K2PbCuCl6 (Fm-3m)

This crystal was built from Cs2PbCuBr6 (Fm-3m; itself a randomly generated crystal) by replacing Cs by K, then replacing Br by Cl.

VASP relaxed the cell in r2SCAN, with PBE PAW potentials (Cl, K_sv, Cu, Pb_d), a 500 eV cutoff, Gaussian smearing of 0.1 eV. A copy was also relaxed with PBEsol (GPAW) and the machine-learned potential SevenNet-0.

Computing times, on virtual CPUs of a shared server
Method | k-points | One run
r2SCAN (VASP) | 5×5×5 | not given
PBEsol (GPAW) | 5×5×5 | 1.7 min on 2 CPUs
SevenNet-0 | n/a | under 1 s on 1 CPU
One run is the wall time to compute the 10-atom cell from scratch, at fixed geometry with those k-points, plus any analysis of its bands, orbitals and charges, which differs between methods.

A machine-learned potential finds that this structure, once disturbed, distorts and gains at least 32 meV per atom. The density of states is a broadened average over interpolated bands, and can be 20% or more from the value at the Fermi level itself. The orbitals' densities at the program's own Fermi level add up to more than the r2SCAN density of states. Two such values in three are over 10% too low, and some by half.

{"space_group": "Fm-3m (No. 225)", "abc_angstrom": [10.324, 10.324, 10.324], "angles": [90, 90, 90], "sites": [["Cu", "4a", 0, 0, 0], ["Cl", "24e", 0, 0, 0.2345], ["K", "8c", 0.25, 0.25, 0.25], ["Pb", "4b", 0, 0, 0.5]]}

At 0 K, SevenNet-0 finds it unstable, with imaginary vibration at the zone centre (down to 55i cm⁻¹).

Method | Formation energy (eV/atom) | Volume per atom (Å³) | Density of states at E_F (states/eV per atom)
r2SCAN | −1.473 | 27.51 | 0.18
PBEsol | −1.307 | 26.72 | 0.17
SevenNet-0 | −1.335 | 29.16 | n/a

It has no band gap in r2SCAN, and the states at the Fermi level are mainly Cu d and Cl p.